Relaxed structures: PbO2

In PbO2, every Pb atom was replaced by Si or Ge. Each began in the structure of PbO2, and the atoms and the lattice relaxed within its symmetry.

PbO2 (Pa-3), relaxed in r2SCAN (our DFT code):
{"group": "Pa-3", "cell": {"a": 5.367}, "sites": [["O", "8c", 0.1633, 0.6633, 0.8367], ["Pb", "4a", 0, 0, 0]]}

PbO2 (Pa-3), relaxed in vdW-DF3-opt1 (Quantum ESPRESSO):
{"group": "Pa-3", "cell": {"a": 5.363}, "sites": [["O", "8c", 0.1623, 0.6623, 0.8377], ["Pb", "4a", 0, 0, 0]]}

PbO2 (Pa-3), relaxed in r2SCAN+SOC (our DFT code):
{"group": "Pa-3", "cell": {"a": 5.362}, "sites": [["O", "8c", 0.1628, 0.6628, 0.8372], ["Pb", "4a", 0, 0, 0]]}

PbO2 (Pa-3), relaxed in revM06 (VASP):
{"group": "Pa-3", "cell": {"a": 5.308}, "sites": [["O", "8c", 0.1609, 0.6609, 0.8391], ["Pb", "4a", 0, 0, 0]]}

SiO2 (Pa-3), relaxed in AM05 (VASP):
{"group": "Pa-3", "cell": {"a": 4.451}, "sites": [["O", "8c", 0.156, 0.656, 0.844], ["Si", "4a", 0, 0, 0]]}

SiO2 (Pa-3), relaxed in vdW-DF3-opt1 (Quantum ESPRESSO):
{"group": "Pa-3", "cell": {"a": 4.464}, "sites": [["O", "8c", 0.1558, 0.6558, 0.8442], ["Si", "4a", 0, 0, 0]]}

SiO2 (Pa-3), relaxed in r2SCAN+SOC (our DFT code):
{"group": "Pa-3", "cell": {"a": 4.443}, "sites": [["O", "8c", 0.1557, 0.6557, 0.8443], ["Si", "4a", 0, 0, 0]]}

GeO2 (Pa-3), relaxed in r2SCAN (our DFT code):
{"group": "Pa-3", "cell": {"a": 4.694}, "sites": [["Ge", "4a", 0, 0, 0], ["O", "8c", 0.1563, 0.6563, 0.8437]]}

GeO2 (Pa-3), relaxed in AM05 (VASP):
{"group": "Pa-3", "cell": {"a": 4.707}, "sites": [["Ge", "4a", 0, 0, 0], ["O", "8c", 0.1567, 0.6567, 0.8433]]}

GeO2 (Pa-3), relaxed in vdW-DF3-opt1 (Quantum ESPRESSO):
{"group": "Pa-3", "cell": {"a": 4.689}, "sites": [["Ge", "4a", 0, 0, 0], ["O", "8c", 0.1562, 0.6562, 0.8438]]}

GeO2 (Pa-3), relaxed in r2SCAN+SOC (our DFT code):
{"group": "Pa-3", "cell": {"a": 4.694}, "sites": [["Ge", "4a", 0, 0, 0], ["O", "8c", 0.1563, 0.6563, 0.8437]]}

GeO2 (Pa-3), relaxed in revM06 (VASP):
{"group": "Pa-3", "cell": {"a": 4.696}, "sites": [["Ge", "4a", 0, 0, 0], ["O", "8c", 0.156, 0.656, 0.844]]}

GeO2 (Pa-3), relaxed in LDA (SIESTA):
{"group": "Pa-3", "cell": {"a": 4.704}, "sites": [["Ge", "4a", 0, 0, 0], ["O", "8c", 0.1558, 0.6558, 0.8442]]}
